Relaxed point defects in Hf2Ti2N3 (C2/m)

Each is one defect in a periodic cell, named by the atoms that it adds and removes. Nearby atoms may have rearranged, and its site needn't be the most stable one. Unless it was free, the lattice is the bulk crystal's, which may come from another functional.

One interstitial He atom (HeHf4N6Ti4), relaxed in r2SCAN with the lattice free:
15
Lattice="5.267 1.5797 0.0075 -1.3601 3.1711 5.2002 5.2703 -4.7503 0.0009" pbc="T T T"
N 5.231 -1.524 0.057
Hf 3.825 -3.151 0.683
Hf 3.797 0.095 0.676
N 7.578 -3.127 1.31
N 2.371 -1.512 1.309
Ti 6.37 -1.529 1.866
Ti 0.988 0.065 1.885
He 4.577 -1.524 2.613
Ti 2.894 1.639 3.329
Ti 8.049 0.062 3.356
N 6.782 -1.534 3.906
N 1.575 0.08 3.905
Hf 5.328 0.104 4.532
Hf 5.352 3.188 4.546
N 3.922 -1.523 5.158
